Relaxed surfaces of Ge3I4Br2 (P-3m1)

Miller indices refer to the conventional cell with roughly a = 4.2 Å, c = 20.4 Å. A slab's termination, or an adsorbate's site, needn't be the most stable one. Unless it was free, the lattice is the bulk crystal's, which may come from another functional.

A (10-12) slab (8 Br, 12 Ge and 16 I atoms), relaxed in r2SCAN+D4:
36
Lattice="4.1708 0 0 0 21.6102 0 0 0 27.9494" pbc="T T F"
I 2.085 17.883 7.031
Br 0 14.382 7.21
Ge 2.085 12.755 7.642
I 0 10.298 8.113
Ge 0 18.933 8.702
I 0 6.088 9.241
Ge 2.085 4.329 10.105
Br 2.085 13.173 10.111
I 0 16.813 10.452
I 2.085 20.463 10.58
Ge 0 11.011 10.756
Br 0 2.218 10.892
I 2.085 9.127 11.417
Ge 2.085 18.251 12.276
I 2.085 5.206 12.692
Ge 0 2.848 13.346
I 2.085 15.437 13.927
Br 2.085 1.217 13.995
Br 0 11.941 13.955
I 0 19.332 14.022
Ge 2.085 10.31 14.604
I 0 7.952 15.258
Ge 0 16.517 15.674
I 0 4.031 16.532
Br 2.085 10.94 17.057
Ge 2.085 2.147 17.194
I 0 14.305 17.369
I 2.085 17.956 17.498
Ge 0 8.829 17.845
Br 0 21.595 17.838
I 2.085 7.07 18.708
Ge 2.085 15.835 19.248
I 2.085 2.86 19.837
Ge 0 0.403 20.307
Br 2.085 20.386 20.739
I 0 16.885 20.919

A (10-12) slab (12 Br, 18 Ge and 24 I atoms), relaxed in r2SCAN+D4:
54
Lattice="4.1708 0 0 0 21.6102 0 0 0 34.7578" pbc="T T F"
I 2.085 17.859 6.96
Br 0 14.349 7.215
Ge 2.085 12.732 7.681
I 0 10.299 8.223
Ge 0 18.919 8.631
I 0 6.176 9.237
Ge 2.085 4.373 10.009
Br 2.085 13.198 10.149
I 0 16.789 10.385
I 2.085 20.433 10.49
Br 0 2.244 10.712
Ge 0 11.073 10.853
I 2.085 9.186 11.54
Ge 2.085 18.195 12.192
I 2.085 5.153 12.633
Ge 0 2.823 13.194
Br 2.085 1.167 13.817
I 2.085 15.482 13.884
I 0 19.304 13.939
Br 0 11.966 14.042
Ge 2.085 10.298 14.637
I 0 8.001 15.11
Ge 0 16.661 15.625
I 0 3.915 16.328
Ge 2.085 1.98 16.952
Br 2.085 10.839 17.183
I 0 14.347 17.378
I 2.085 18.006 17.38
Br 0 21.514 17.575
Ge 0 8.763 17.806
I 2.085 6.828 18.43
Ge 2.085 15.693 19.133
I 2.085 2.742 19.647
Ge 0 0.445 20.121
Br 2.085 20.388 20.716
I 2.085 13.049 20.818
Br 0 9.576 20.94
I 0 16.872 20.874
Ge 2.085 7.92 21.564
I 0 5.59 22.125
Ge 0 14.158 22.566
I 0 1.557 23.218
Ge 2.085 21.28 23.905
Br 2.085 8.499 24.046
I 0 11.92 24.268
I 2.085 15.564 24.373
Br 0 19.155 24.609
Ge 0 6.37 24.749
I 2.085 4.567 25.521
Ge 2.085 13.435 26.127
I 2.085 0.444 26.534
Ge 0 19.621 27.077
Br 2.085 18.005 27.543
I 0 14.494 27.798

A (01-18) slab (12 Br, 18 Ge and 24 I atoms), relaxed in r2SCAN+D4 with the first 20 atoms held:
54
Lattice="4.1708 0 0 0 35.3525 0 0 0 28.8271" pbc="T T F"
I 2.085 21.536 12.05
I 0 28.503 12.615
Ge 2.085 14.813 13.229
I 2.085 11.814 13.304
I 2.085 5.824 13.443
Br 2.085 17.65 13.383
Ge 2.085 26.495 13.373
Br 2.085 35.34 13.363
Ge 2.085 2.826 13.517
I 0 24.488 14.131
I 2.085 31.455 14.696
Ge 0 17.765 15.31
Br 0 2.94 15.444
I 0 14.767 15.384
I 0 8.776 15.524
Br 0 20.603 15.464
Ge 0 29.448 15.454
Ge 0 5.778 15.598
I 2.085 27.441 16.212
I 0 34.407 16.777
Br 0 9.502 7.038
I 0 32.054 7.409
I 0 22.587 8.481
Ge 2.085 9.298 8.729
Br 2.085 11.802 9.137
I 2.085 35.101 9.233
Ge 2.085 32.327 9.358
Ge 2.085 20.412 9.494
I 0 18.526 10.038
I 2.085 25.587 10.479
Ge 0 23.597 11.133
I 0 8.947 11.158
Ge 0 11.763 11.24
Br 0 14.739 11.335
I 0 2.933 11.372
Br 0 32.542 11.53
Ge 0 35.149 11.504
Ge 2.085 20.794 17.323
Br 2.085 23.401 17.297
Br 2.085 5.851 17.492
I 2.085 17.657 17.455
Ge 2.085 8.827 17.587
I 2.085 11.644 17.669
Ge 2.085 32.346 17.694
I 0 30.356 18.348
I 2.085 2.065 18.789
Ge 0 0.179 19.333
Ge 0 23.616 19.469
I 0 20.842 19.595
Br 0 8.789 19.69
Ge 0 11.293 20.098
I 2.085 33.357 20.346
I 2.085 23.89 21.418
Br 2.085 11.089 21.789

A (10-11) slab (8 Br, 12 Ge and 16 I atoms), relaxed in r2SCAN+D4:
36
Lattice="4.1708 0 0 2.0854 20.6848 0 0 0 27.9407" pbc="T T F"
I 4.171 17.84 7.034
I 4.171 7.267 7.613
Br 2.085 14.428 7.861
Ge 2.085 19.151 8.512
Ge 4.171 12.9 8.571
Ge 2.085 5.609 8.669
I 2.085 10.594 9.474
Br 4.171 3.635 9.73
I 2.085 0.271 10.11
I 2.085 17.346 10.59
Br 4.171 13.74 10.942
I 2.085 6.8 11.124
Ge 2.085 11.749 11.956
Ge 4.171 4.612 12.083
Ge 4.171 19.053 12.151
I 4.171 9.988 12.938
Br 2.085 3.104 12.998
I 2.085 20.401 13.701
I 4.171 16.553 14.24
Br 2.085 13.165 14.943
I 4.171 6.281 15.002
Ge 2.085 17.901 15.79
Ge 4.171 11.657 15.858
Ge 2.085 4.52 15.985
I 2.085 9.47 16.817
Br 4.171 2.529 16.999
I 4.171 19.608 17.351
I 2.085 15.999 17.83
Br 4.171 12.635 18.211
I 2.085 5.675 18.467
Ge 2.085 10.66 19.272
Ge 4.171 3.37 19.37
Ge 4.171 17.803 19.429
Br 2.085 1.841 20.08
I 4.171 9.002 20.327
I 2.085 19.114 20.907

A (10-11) slab (12 Br, 18 Ge and 24 I atoms), relaxed in r2SCAN+D4:
54
Lattice="4.1708 0 0 2.0854 20.6848 0 0 0 35.0538" pbc="T T F"
I 4.171 17.771 6.968
I 4.171 7.284 7.592
Br 2.085 14.363 7.819
Ge 2.085 19.098 8.436
Ge 2.085 5.608 8.625
Ge 4.171 12.851 8.559
I 2.085 10.569 9.516
Br 4.171 3.625 9.648
I 2.085 0.212 10.017
I 2.085 17.29 10.52
Br 4.171 13.737 10.916
I 2.085 6.766 11.103
Ge 4.171 4.587 12.018
Ge 2.085 11.777 11.974
Ge 4.171 18.971 12.071
Br 2.085 3.049 12.903
I 4.171 10.019 12.975
I 2.085 20.352 13.611
I 4.171 16.582 14.191
I 4.171 6.21 14.911
Br 2.085 13.168 14.972
Ge 2.085 18.034 15.714
Ge 2.085 4.383 15.834
Ge 4.171 11.619 15.842
I 2.085 9.452 16.678
Br 4.171 2.445 16.775
I 4.171 19.648 17.22
I 2.085 16.045 17.834
Br 4.171 12.563 18.278
I 2.085 5.556 18.376
Ge 4.171 3.389 19.212
Ge 2.085 10.625 19.219
Ge 4.171 17.659 19.34
Br 2.085 1.84 20.082
I 4.171 8.798 20.143
I 2.085 19.111 20.863
I 4.171 15.341 21.443
I 4.171 4.989 22.079
Br 2.085 11.959 22.15
Ge 4.171 10.422 23.035
Ge 2.085 16.722 22.983
Ge 2.085 3.231 23.08
I 2.085 8.242 23.95
Br 4.171 1.271 24.138
I 4.171 18.403 24.533
I 2.085 14.796 25.036
Br 4.171 11.383 25.405
I 2.085 4.439 25.538
Ge 2.085 9.4 26.429
Ge 4.171 2.157 26.495
Ge 4.171 16.595 26.618
Br 2.085 0.645 27.235
I 4.171 7.724 27.461
I 2.085 17.922 28.086

A (0 1 -1 12) slab (14 Br, 21 Ge and 28 I atoms), relaxed in r2SCAN+D4 with the first 33 atoms held:
63
Lattice="4.1708 0 0 0 47.8908 0 0 0 28.463" pbc="T T F"
Ge 2.085 26.554 11.512
I 0 46.467 11.6
I 0 14.47 11.748
I 2.085 23.614 12.106
Ge 0 11.53 12.343
I 2.085 39.508 12.254
Br 0 8.709 12.685
Br 0 32.644 12.706
Ge 2.085 44.622 12.695
Ge 0 29.823 13.048
I 2.085 1.845 13.136
I 2.085 17.739 13.284
I 0 26.883 13.642
I 0 42.777 13.791
Ge 2.085 14.799 13.879
Ge 0 0 14.232
Br 2.085 11.978 14.221
Br 2.085 35.913 14.242
Ge 2.085 33.092 14.584
I 0 5.114 14.672
I 0 21.008 14.821
I 2.085 30.152 15.179
I 2.085 46.046 15.327
Ge 0 18.068 15.415
Ge 2.085 3.269 15.768
Br 0 15.247 15.757
Br 0 39.182 15.778
Ge 0 36.361 16.12
I 2.085 8.383 16.209
I 2.085 24.277 16.357
I 0 33.421 16.715
I 0 1.424 16.863
Ge 2.085 21.337 16.951
I 2.085 4.419 7.404
Br 2.085 23.378 7.996
I 0 39.918 8.56
I 0 7.74 8.664
Ge 0 5.031 9.275
Br 0 26.097 9.541
Ge 0 23.517 9.715
Ge 2.085 37.954 9.935
I 2.085 43.222 10.008
I 2.085 11.252 10.217
I 0 36.189 10.797
Ge 2.085 8.19 10.889
Ge 0 41.375 10.994
Br 2.085 29.393 11.152
Br 2.085 5.626 11.373
Br 2.085 42.265 17.091
Br 2.085 18.497 17.311
Ge 0 6.515 17.469
Ge 2.085 39.701 17.574
I 0 11.702 17.666
I 2.085 36.638 18.246
I 2.085 4.669 18.455
Ge 2.085 9.937 18.528
Ge 0 24.374 18.748
Br 0 21.794 18.922
Ge 0 42.86 19.188
I 0 40.151 19.799
I 0 7.973 19.903
Br 2.085 24.513 20.467
I 2.085 43.472 21.059

A (10-10) slab (16 Br, 24 Ge and 32 I atoms), relaxed in r2SCAN+D4:
72
Lattice="8.3416 0 0 0 20.367 0 0 0 28.728" pbc="T T F"
Br 0 15.337 7.185
Br 4.171 15.384 7.237
Ge 0 0.451 7.271
Ge 2.09 13.961 8.177
Ge 6.251 13.961 8.177
I 2.034 1.923 8.271
I 6.307 1.923 8.271
I 2.09 8.051 8.252
I 6.252 8.051 8.252
I 0 18.79 9.158
I 0 11.816 9.412
I 4.171 11.821 9.414
I 4.171 18.723 9.459
Ge 0 6.636 9.626
Ge 4.171 6.651 9.612
Br 2.063 15.174 10.372
Br 6.279 15.174 10.372
Ge 2.211 0.029 10.67
Ge 6.131 0.029 10.67
Br 2.071 4.95 11.095
Br 6.271 4.95 11.095
Ge 0 13.361 11.673
Ge 4.171 13.351 11.698
I 0 8.321 11.776
I 4.171 8.32 11.775
I 4.171 1.772 11.853
I 0 1.779 12.044
I 2.092 11.785 12.941
I 6.25 11.785 12.941
I 2.066 18.628 13.052
I 6.276 18.628 13.052
Ge 2.086 6.369 13.187
Ge 6.255 6.369 13.187
Ge 0 0.035 14.232
Br 4.171 15.304 14.331
Br 4.171 5.035 14.362
Br 0 5.063 14.397
Br 0 15.332 14.366
Ge 4.171 20.332 14.496
Ge 2.085 13.998 15.541
Ge 6.257 13.998 15.541
I 2.105 1.739 15.676
I 6.237 1.739 15.676
I 2.079 8.582 15.787
I 6.262 8.582 15.787
I 4.171 18.588 16.684
I 0 18.595 16.875
Ge 0 7.016 17.03
I 0 12.047 16.953
I 4.171 12.046 16.952
Ge 4.171 7.006 17.055
Br 2.1 15.417 17.633
Br 6.241 15.417 17.633
Ge 1.96 20.338 18.058
Ge 6.381 20.338 18.058
Br 2.108 5.193 18.356
Br 6.234 5.193 18.356
Ge 0 13.716 19.116
Ge 4.171 13.731 19.102
I 0 1.644 19.269
I 0 8.546 19.314
I 4.171 8.551 19.316
I 4.171 1.577 19.57
I 2.081 12.316 20.476
I 6.261 12.316 20.476
I 2.137 18.444 20.457
I 6.205 18.444 20.457
Ge 2.08 6.406 20.552
Ge 6.261 6.406 20.552
Br 0 4.983 21.491
Br 4.171 5.03 21.543
Ge 4.171 19.916 21.457

A (10-10) slab (24 Br, 36 Ge and 48 I atoms), relaxed in r2SCAN+D4:
108
Lattice="8.3416 0 0 0 20.367 0 0 0 35.9521" pbc="T T F"
Ge 0 0.41 7.214
Br 0 15.287 7.177
Br 4.171 15.334 7.228
I 2.035 1.879 8.21
I 6.307 1.879 8.21
Ge 2.092 13.939 8.203
Ge 6.25 13.939 8.203
I 2.086 8.162 8.255
I 6.256 8.162 8.255
I 0 18.751 9.11
I 4.171 18.689 9.385
I 0 11.843 9.517
I 4.171 11.848 9.513
Ge 0 6.697 9.577
Ge 4.171 6.712 9.578
Br 2.061 15.215 10.367
Br 6.281 15.215 10.367
Ge 2.202 20.348 10.612
Ge 6.139 20.348 10.612
Br 2.083 4.975 10.976
Br 6.259 4.975 10.976
Ge 0 13.468 11.722
I 4.171 1.73 11.811
I 0 8.319 11.789
I 4.171 8.33 11.794
Ge 4.171 13.447 11.761
I 0 1.739 11.953
I 2.091 11.887 13.022
I 6.25 11.887 13.022
I 2.073 18.579 12.988
I 6.269 18.579 12.988
Ge 2.089 6.375 13.113
Ge 6.253 6.375 13.113
Ge 0 0.009 14.188
Br 0 5.021 14.274
Br 4.171 5.001 14.272
Br 4.171 15.302 14.396
Ge 4.171 20.307 14.379
Br 0 15.334 14.469
I 2.104 1.729 15.519
I 6.237 1.729 15.519
Ge 2.088 13.926 15.567
Ge 6.254 13.926 15.567
I 2.062 8.469 15.665
I 6.279 8.469 15.665
I 4.171 18.598 16.699
Ge 0 6.881 16.806
I 0 11.965 16.757
I 4.171 11.959 16.751
I 0 18.591 16.822
Ge 4.171 6.72 16.949
Br 2.174 15.278 17.823
Br 6.167 15.278 17.823
Ge 2.025 0 17.976
Ge 6.317 0 17.976
Br 2.174 5.089 18.129
Br 6.167 5.089 18.129
Ge 4.171 13.647 19.003
I 0 1.776 19.13
Ge 0 13.486 19.146
I 0 8.402 19.195
I 4.171 8.408 19.201
I 4.171 1.769 19.254
I 2.062 11.898 20.287
I 6.279 11.898 20.287
Ge 2.088 6.441 20.385
Ge 6.254 6.441 20.385
I 2.104 18.638 20.433
I 6.237 18.638 20.433
Br 0 5.033 21.483
Ge 4.171 0.06 21.573
Br 4.171 5.065 21.556
Br 0 15.346 21.678
Br 4.171 15.366 21.68
Ge 0 20.358 21.764
Ge 2.089 13.992 22.839
Ge 6.253 13.992 22.839
I 2.091 8.48 22.93
I 6.25 8.48 22.93
I 2.073 1.788 22.964
I 6.269 1.788 22.964
I 0 18.628 23.999
I 4.171 18.637 24.141
Ge 0 6.899 24.23
Ge 4.171 6.92 24.191
I 0 12.048 24.163
I 4.171 12.037 24.159
Br 2.083 15.392 24.976
Br 6.259 15.392 24.976
Ge 2.202 0.019 25.34
Ge 6.139 0.019 25.34
Br 2.061 5.152 25.585
Br 6.281 5.152 25.585
I 0 8.524 26.435
I 4.171 8.519 26.439
Ge 0 13.67 26.375
Ge 4.171 13.655 26.374
I 4.171 1.678 26.567
I 0 1.616 26.842
Ge 2.092 6.428 27.749
Ge 6.25 6.428 27.749
I 2.086 12.205 27.697
I 6.256 12.205 27.697
I 2.035 18.488 27.742
I 6.307 18.488 27.742
Br 4.171 5.033 28.724
Ge 0 19.957 28.738
Br 0 5.08 28.775

A (10-18) slab (12 Br, 18 Ge and 24 I atoms), relaxed in r2SCAN+D4 with the first 22 atoms held:
54
Lattice="4.1708 0 0 0 35.3525 0 0 0 28.9748" pbc="T T F"
Ge 2.085 16.528 11.916
I 2.085 25.516 12.129
I 0 18.542 12.684
Ge 0 27.53 12.897
Ge 2.085 2.877 13.447
Br 2.085 29.384 13.437
I 2.085 35.238 13.383
I 2.085 5.868 13.511
Br 2.085 11.722 13.457
Ge 0 13.575 13.997
I 0 22.564 14.21
I 2.085 15.59 14.765
Ge 2.085 24.578 14.978
Br 0 8.769 15.538
Br 0 26.432 15.518
I 0 32.285 15.464
Ge 0 35.277 15.528
I 0 2.915 15.592
Ge 2.085 10.623 16.078
I 2.085 19.611 16.291
I 0 12.637 16.846
Ge 0 21.626 17.059
I 0 8.827 7.04
I 2.085 31.25 7.88
Ge 0 33.519 8.842
Ge 2.085 8.726 9.022
I 2.085 5.956 9.156
Br 2.085 17.474 9.41
Br 2.085 35.116 9.416
I 0 28.405 9.968
Ge 0 19.51 10.053
Ge 2.085 30.395 10.536
I 2.085 21.422 10.597
Br 0 32.467 11.146
I 0 2.886 11.302
Ge 0 5.999 11.429
I 0 8.848 11.409
Br 0 14.69 11.369
Ge 2.085 32.155 17.546
Br 2.085 23.463 17.605
I 2.085 29.306 17.566
I 2.085 35.268 17.673
Br 2.085 5.686 17.829
Ge 0 7.759 18.439
I 0 16.731 18.377
Ge 2.085 18.643 18.922
I 2.085 9.749 19.007
Br 0 3.037 19.559
Br 0 20.679 19.564
I 0 32.197 19.819
Ge 0 29.427 19.953
Ge 2.085 4.634 20.133
I 0 6.904 21.094
I 2.085 29.327 21.934

A (11-20) slab (12 Br, 18 Ge and 24 I atoms), relaxed in r2SCAN+D4:
54
Lattice="7.224 0 0 0 20.367 0 0 0 24.707" pbc="T T F"
I 6.034 8.323 6.928
I 1.19 12.044 6.928
I 6.063 1.723 6.975
I 1.161 18.644 6.975
Ge 3.612 0 7.18
Br 3.692 5.096 7.159
Ge 1.196 6.618 7.158
Ge 6.028 13.749 7.158
Br 3.532 15.271 7.159
Ge 0 0 8.816
Ge 4.784 6.649 8.767
Ge 2.44 13.718 8.767
Br 0.169 5.13 8.853
I 2.414 8.428 8.86
I 4.81 11.939 8.86
Br 7.055 15.237 8.853
I 2.477 1.733 8.976
I 4.747 18.634 8.976
I 6.042 1.762 11.356
I 6.075 8.449 11.402
I 1.149 11.918 11.402
I 1.182 18.605 11.356
Ge 3.612 0 11.489
Br 3.719 5.126 11.469
Ge 1.19 6.662 11.544
Ge 6.034 13.705 11.544
Br 3.505 15.241 11.469
Ge 0 0 13.218
Br 0.107 5.126 13.238
Ge 4.802 6.662 13.163
Ge 2.422 13.705 13.163
Br 7.117 15.241 13.238
I 2.463 8.449 13.305
I 4.761 11.918 13.305
I 2.43 1.762 13.351
I 4.794 18.605 13.351
I 6.089 1.733 15.731
I 1.135 18.634 15.731
I 6.026 8.428 15.847
I 1.198 11.939 15.847
Ge 3.612 0 15.891
Br 3.781 5.13 15.854
Ge 1.172 6.649 15.94
Ge 6.052 13.718 15.94
Br 3.443 15.237 15.854
Ge 0 0 17.527
Br 0.08 5.096 17.548
Ge 4.808 6.618 17.549
Ge 2.416 13.749 17.549
Br 7.144 15.271 17.548
I 2.451 1.723 17.732
I 4.773 18.644 17.732
I 2.422 8.323 17.779
I 4.802 12.044 17.779

A (02-23) slab (14 Br, 21 Ge and 28 I atoms), relaxed in r2SCAN+D4:
63
Lattice="4.1708 0 0 -2.0854 42.1506 0 0 0 29.109" pbc="T T F"
Br 0 14.606 7.402
I 0 28.593 8.141
I 0 18.482 8.539
Ge 2.085 13.519 8.698
Br 0 36.535 8.766
Ge 2.085 20.285 9.313
Ge 2.085 27.66 9.858
I 0 22.664 10.002
Ge 2.085 35.352 10.018
I 0 40.632 10.008
I 0 11.784 10.495
Br 2.085 15.279 10.479
I 2.085 7.791 10.569
Ge 0 0.236 10.947
I 2.085 29.892 11.431
I 0 33.683 11.726
Br 0 26.427 11.762
Br 2.085 37.219 11.807
I 2.085 19.479 11.941
I 2.085 2.376 11.981
Ge 0 13.9 12.241
Ge 0 6.772 12.273
Ge 0 21.725 12.648
Ge 0 28.381 13.347
Ge 0 36.072 13.446
I 2.085 23.564 13.504
I 2.085 41.193 13.463
I 0 9.108 13.84
I 2.085 12.752 13.89
Br 2.085 5.718 14.116
Br 0 16.565 14.237
Ge 2.085 0.929 14.555
Br 2.085 27.443 14.872
Br 0 38.29 14.993
I 0 31.256 15.219
I 2.085 34.899 15.269
I 0 2.815 15.646
I 0 20.444 15.605
Ge 2.085 7.936 15.663
Ge 2.085 15.627 15.762
Ge 2.085 22.282 16.461
Ge 2.085 37.236 16.836
Ge 2.085 30.107 16.868
I 0 41.631 17.129
I 0 24.529 17.168
Br 0 6.788 17.302
Br 2.085 17.581 17.348
I 2.085 10.325 17.383
I 0 14.115 17.678
Ge 0 1.621 18.162
I 0 36.217 18.54
Br 0 28.729 18.63
I 2.085 32.223 18.614
I 2.085 3.376 19.101
Ge 0 8.655 19.091
I 2.085 21.344 19.107
Ge 0 16.348 19.251
Ge 0 23.722 19.796
Br 2.085 7.473 20.343
Ge 0 30.489 20.411
I 2.085 25.526 20.57
I 2.085 15.415 20.968
Br 2.085 29.402 21.708

A (02-23) slab (20 Br, 30 Ge and 40 I atoms), relaxed in r2SCAN+D4:
90
Lattice="4.1708 0 0 -2.0854 42.1506 0 0 0 34.3449" pbc="T T F"
Br 0 14.881 7.251
I 0 18.726 8.439
I 0 28.861 8.473
Ge 2.085 13.796 8.552
Br 0 36.377 8.909
Ge 2.085 20.499 9.296
I 0 22.791 10.066
Ge 2.085 27.76 10.108
I 0 40.255 10.077
I 2.085 8.225 10.157
Ge 2.085 35.302 10.218
Br 2.085 15.586 10.325
I 0 12.097 10.351
Ge 2.085 42.027 10.94
I 2.085 2.17 11.715
Ge 0 7.122 11.797
I 2.085 29.923 11.837
I 2.085 19.558 11.903
Br 0 26.49 11.889
I 0 33.626 12.045
Br 2.085 37.114 11.967
Ge 0 14.257 12.081
Ge 0 21.705 12.709
I 0 9.288 13.533
I 2.085 41.083 13.544
Br 2.085 5.863 13.562
I 2.085 23.596 13.557
Ge 0 28.467 13.587
I 2.085 13.045 13.737
Ge 0 35.815 13.751
Br 0 16.63 14.166
Ge 2.085 1.081 14.355
Br 2.085 27.38 15.11
I 0 2.968 15.206
Ge 2.085 7.85 15.275
I 2.085 34.61 15.404
I 0 30.964 15.476
Ge 2.085 15.478 15.64
I 0 20.481 15.573
Br 0 38.171 15.825
Ge 2.085 22.479 16.348
Br 0 6.761 16.808
Ge 2.085 29.467 17.048
I 2.085 10.342 17.123
I 0 24.476 17.125
I 0 13.984 17.222
I 0 42 17.22
Ge 2.085 37.009 17.297
Br 2.085 17.564 17.537
Ge 0 1.847 17.997
Br 0 28.305 18.52
Ge 0 8.847 18.705
I 2.085 3.845 18.772
I 2.085 31.866 18.941
I 0 35.512 18.869
Ge 0 16.476 19.07
I 2.085 21.357 19.139
Br 2.085 39.096 19.235
Ge 0 23.244 19.99
Br 2.085 7.696 20.179
I 0 11.28 20.607
Ge 0 30.661 20.594
I 0 0.73 20.788
I 2.085 15.038 20.812
Br 0 18.462 20.783
I 2.085 25.393 20.801
Ge 0 38.009 20.758
Ge 2.085 2.62 21.636
Ge 2.085 10.068 22.264
I 0 32.85 22.3
I 0 4.767 22.442
Br 2.085 29.362 22.378
Ge 2.085 17.203 22.548
I 2.085 36.553 22.508
Br 0 39.986 22.456
I 0 22.155 22.629
Ge 2.085 24.449 23.405
Br 0 8.74 24.02
I 2.085 12.228 23.994
Ge 2.085 31.174 24.127
I 0 16.101 24.188
Ge 2.085 38.716 24.237
I 2.085 1.534 24.278
I 0 26.221 24.268
Ge 0 3.827 25.049
Br 0 30.099 25.436
Ge 0 10.529 25.793
I 2.085 5.6 25.906
I 0 37.615 25.872
Br 2.085 9.445 27.094

A (10-17) slab (10 Br, 15 Ge and 20 I atoms), relaxed in r2SCAN+D4 with the first 19 atoms held:
45
Lattice="4.1708 0 0 2.0854 32.4669 0 0 0 27.6199" pbc="T T F"
Ge 4.171 7.151 11.544
I 4.171 4.161 11.672
Ge 4.171 28.906 11.681
I 4.171 19.922 12.044
Br 2.085 30.79 12.101
Br 2.085 13.165 13.253
I 4.171 24.033 13.31
I 2.085 7.327 13.682
Ge 4.171 15.05 13.673
Ge 2.085 4.338 13.81
I 2.085 1.349 13.938
Ge 2.085 26.093 13.947
I 2.085 17.109 14.31
Br 4.171 27.977 14.367
Br 4.171 10.352 15.519
I 2.085 21.22 15.576
I 4.171 4.514 15.948
Ge 2.085 12.237 15.939
Ge 4.171 1.525 16.076
I 4.171 9.672 6.991
Br 2.085 18.624 8.788
I 4.171 29.525 8.854
Ge 2.085 9.747 8.979
I 2.085 6.972 9.314
Ge 4.171 20.752 9.406
Ge 2.085 31.724 9.668
I 2.085 22.681 9.795
Br 2.085 0.921 10.131
Br 4.171 15.951 10.845
I 2.085 26.85 11.111
Ge 2.085 17.754 11.238
I 4.171 10.052 11.311
I 2.085 31.09 16.309
Ge 4.171 23.389 16.382
I 4.171 14.293 16.509
Br 2.085 25.191 16.775
Br 2.085 7.755 17.489
I 4.171 18.462 17.824
Ge 4.171 9.418 17.952
Ge 2.085 20.39 18.214
I 2.085 1.703 18.306
Ge 4.171 31.396 18.641
I 2.085 11.618 18.766
Br 4.171 22.518 18.832
I 2.085 31.47 20.629

A (10-16) slab (20 Br, 30 Ge and 40 I atoms), relaxed in r2SCAN+D4 with the first 32 atoms held:
90
Lattice="8.3416 0 0 0 29.7404 0 0 0 26.648" pbc="T T F"
Ge 2.085 5.406 11.134
Ge 6.256 5.406 11.134
I 0 7.508 11.613
I 4.171 7.508 11.613
I 0 27.447 11.732
I 4.171 27.447 11.732
Ge 0 24.476 12.087
Ge 4.171 24.476 12.087
I 0 21.505 12.442
I 4.171 21.505 12.442
I 0 11.704 12.561
I 4.171 11.704 12.561
Ge 2.085 13.806 13.04
Ge 6.256 13.806 13.04
Br 2.085 0.863 13.333
Br 6.256 0.863 13.333
Br 0 15.717 13.315
Br 4.171 15.717 13.315
Ge 0 2.774 13.608
Ge 4.171 2.774 13.608
I 2.085 4.876 14.086
I 6.256 4.876 14.086
I 2.085 24.815 14.206
I 6.256 24.815 14.206
Ge 2.085 21.844 14.561
Ge 6.256 21.844 14.561
I 2.085 18.873 14.916
I 6.256 18.873 14.916
I 2.085 9.072 15.035
I 6.256 9.072 15.035
Ge 0 11.174 15.514
Ge 4.171 11.174 15.514
I 0 27.046 7.397
Ge 0.001 0.104 7.467
I 4.172 26.844 7.52
I 0.045 16.797 7.567
I 4.224 16.798 7.567
Ge 6.015 19.137 8.182
Ge 1.853 19.153 8.183
Br 2.082 5.962 8.515
Br 6.252 5.962 8.516
Br 4.203 20.84 8.545
Br 0.053 20.851 8.545
Ge 0.005 8.072 8.87
Ge 4.176 8.07 8.871
I 2.084 10.044 9.124
I 6.256 10.043 9.123
I 2.042 0.425 9.189
I 6.296 0.423 9.186
Ge 2.179 27.147 9.581
Ge 6.165 27.148 9.578
I 2.085 24.199 9.938
I 6.266 24.196 9.941
I 2.075 14.278 10.021
I 6.245 14.274 10.029
Ge 0.003 16.326 10.338
Ge 4.172 16.325 10.345
Br 2.025 18.426 10.632
Br 6.192 18.431 10.629
Br 0 3.528 10.879
Br 4.17 3.502 10.882
Br 2.086 13.078 15.766
Br 6.256 13.052 15.769
Br 0.064 27.89 16.019
Br 4.231 27.894 16.016
Ge 2.084 0.255 16.303
Ge 6.253 0.254 16.31
I 0.012 2.306 16.619
I 4.182 2.302 16.627
I 4.171 22.121 16.71
I 8.332 22.124 16.707
Ge 0.092 19.172 17.07
Ge 4.077 19.174 17.067
I 0 6.537 17.525
I 4.172 6.536 17.524
I 4.215 16.155 17.459
I 8.302 16.157 17.462
Ge 2.08 8.51 17.777
Ge 6.251 8.508 17.778
Br 0.004 10.618 18.132
Br 4.174 10.618 18.133
Br 2.053 25.481 18.103
Br 6.203 25.47 18.103
Ge 0.241 27.183 18.466
Ge 4.403 27.167 18.465
I 2.084 19.476 19.128
I 2.032 29.522 19.081
I 6.212 29.523 19.081
Ge 6.256 16.476 19.181
I 6.256 19.274 19.251

A (02-21) slab (14 Br, 21 Ge and 28 I atoms), relaxed in r2SCAN+D4:
63
Lattice="4.1708 0 0 -2.0854 40.8938 0 0 0 27.77" pbc="T T F"
I 2.085 28.618 7.115
Br 0 15.194 7.23
I 0 39.201 7.306
Ge 2.085 13.893 8.312
Ge 2.085 40.832 8.406
Ge 0 27.296 8.563
I 2.085 8.068 9.09
Br 2.085 35.915 9.068
I 0 18.727 9.21
I 2.085 2.119 9.576
I 0 11.872 9.779
Br 2.085 25.645 10.117
Ge 0 34.57 10.142
Ge 2.085 20.391 10.294
Br 2.085 15.309 10.377
Ge 0 6.707 10.545
I 0 29.099 10.603
I 2.085 39.54 10.831
I 0 22.44 11.378
I 2.085 32.654 11.565
Ge 0 13.647 11.865
Ge 2.085 0.653 11.982
Br 2.085 5.309 12.106
Ge 2.085 27.203 12.109
Br 0 36.119 12.215
I 0 8.663 12.575
I 2.085 19.043 12.753
I 0 2.254 13.248
I 2.085 12.22 13.282
Br 0 25.989 13.41
Ge 2.085 34.699 13.668
Ge 0 20.925 13.885
Ge 2.085 7.152 14.102
Br 0 15.862 14.36
I 2.085 29.631 14.488
I 0 39.597 14.522
I 2.085 22.808 15.017
I 0 33.188 15.195
Br 0 5.732 15.555
Ge 2.085 14.648 15.661
Br 2.085 36.542 15.664
Ge 0 0.304 15.788
Ge 0 28.204 15.905
I 2.085 9.197 16.205
I 0 19.411 16.392
I 2.085 2.311 16.939
I 0 12.752 17.167
Ge 0 35.143 17.225
Br 2.085 26.541 17.393
Ge 2.085 21.46 17.476
Ge 0 7.281 17.628
Br 2.085 16.206 17.653
I 0 29.979 17.991
I 2.085 39.732 18.194
I 0 23.124 18.56
Br 2.085 5.936 18.702
I 2.085 33.783 18.68
Ge 0 14.555 19.207
Ge 2.085 1.019 19.364
Ge 2.085 27.958 19.458
I 0 2.65 20.464
Br 0 26.657 20.54
I 2.085 13.233 20.655
